Relaxed surfaces of RbGdW2O8 (C2/c)

Miller indices refer to the conventional cell with roughly a = 10.7 Å, b = 10.5 Å, c = 7.6 Å, beta = 130.5°. A slab's termination, or an adsorbate's site, needn't be the most stable one. Unless it was free, the lattice is the bulk crystal's, which may come from another functional.

A (010) slab (4 Gd, 32 O, 4 Rb and 8 W atoms), relaxed in r2SCAN+rVV10+U:
48
Lattice="7.5312 0 0 -0.6485 8.1256 0 0 0 25.94" pbc="T T F"
Gd 5.648 0 8.301
Rb 1.883 0 8.577
O 4.195 1.631 8.63
O 6.453 6.494 8.63
O 6.862 3.948 9.236
O 3.786 4.178 9.236
O 7.004 1.107 9.448
O 3.644 7.018 9.448
O 1.687 2.574 9.602
O 1.43 5.552 9.602
W 3.84 2.482 10.233
W 6.808 5.643 10.233
W 0.083 2.599 10.358
W 3.035 5.526 10.358
O 5.461 2.503 10.988
O 5.187 5.623 10.988
O 3.178 1.062 11.139
O -0.061 7.063 11.139
O 3.072 3.827 11.501
O 0.045 4.298 11.501
O 0.553 1.896 11.987
O 2.564 6.229 11.987
Rb 5.648 0 12.493
Gd 1.883 0 12.7
Gd 1.559 4.063 13.241
Rb 5.324 4.063 13.448
O 2.888 2.166 13.953
O 0.229 5.959 13.953
O 0.369 0.235 14.44
O 2.748 7.89 14.44
O 0.263 3 14.8
O 2.854 5.126 14.8
O 5.511 1.56 14.951
O 5.137 6.566 14.951
W 3.359 1.464 15.582
W -0.241 6.662 15.582
W 7.132 1.58 15.707
W 3.516 6.545 15.707
O 1.754 1.49 16.339
O 1.363 6.636 16.339
O 3.969 2.956 16.492
O 6.679 5.17 16.492
O 4.11 0.116 16.704
O 6.538 8.01 16.704
O 6.777 2.432 17.31
O 3.871 5.694 17.31
Rb 1.559 4.063 17.364
Gd 5.324 4.063 17.64

A (010) slab (6 Gd, 48 O, 6 Rb and 12 W atoms), relaxed in r2SCAN+rVV10+U with the first 32 atoms held:
72
Lattice="7.5312 0 0 -0.6485 8.1256 0 0 0 31.1967" pbc="T T F"
O 0.57 1.857 12.013
O 2.547 6.268 12.013
Rb 5.648 0 12.43
Gd 1.883 0 12.733
Gd 1.559 4.063 13.207
Rb 5.324 4.063 13.51
O 2.871 2.205 13.927
O 0.246 5.92 13.927
O 0.368 0.199 14.471
O 2.749 7.927 14.471
O 0.24 3.031 14.787
O 2.877 5.095 14.787
O 5.517 1.531 14.86
O 5.131 6.594 14.86
W 3.368 1.585 15.575
W 7.134 1.585 15.622
W -0.251 6.541 15.575
W 3.514 6.541 15.622
O 1.751 1.531 16.337
O 1.366 6.594 16.337
O 4.006 3.031 16.41
O 6.643 5.095 16.41
O 4.134 0.199 16.726
O 6.514 7.927 16.726
O 6.637 2.205 17.269
O 4.012 5.92 17.269
Rb 1.559 4.063 17.687
Gd 5.324 4.063 17.99
Gd 5.648 0 18.463
Rb 1.883 0 18.767
O 4.336 1.857 19.184
O 6.312 6.268 19.184
Gd 5.648 0 8.315
Rb 1.883 0 8.601
O 4.199 1.637 8.643
O 6.449 6.488 8.643
O 6.87 3.933 9.25
O 3.778 4.192 9.25
O 7.001 1.094 9.476
O 3.647 7.032 9.476
O 1.686 2.572 9.627
O 1.431 5.554 9.627
W 3.843 2.492 10.243
W 6.806 5.633 10.243
W 0.082 2.585 10.386
W 3.035 5.54 10.386
O 5.462 2.51 11.001
O 5.186 5.616 11.001
O 3.179 1.08 11.156
O -0.062 7.046 11.156
O 3.082 3.848 11.513
O 0.035 4.277 11.513
O 6.848 3.848 19.684
O 3.8 4.277 19.684
O 6.944 1.08 20.041
O 3.704 7.046 20.041
O 1.696 2.509 20.196
O 1.421 5.616 20.196
W 3.848 2.585 20.811
W 6.8 5.54 20.811
W 0.077 2.492 20.954
W 3.04 5.633 20.954
O 5.452 2.572 21.569
O 5.197 5.554 21.569
O 3.236 1.094 21.721
O -0.119 7.032 21.721
O 3.105 3.933 21.946
O 0.012 4.192 21.946
Rb 5.648 0 22.595
O 0.434 1.637 22.553
O 2.684 6.488 22.553
Gd 1.883 0 22.882
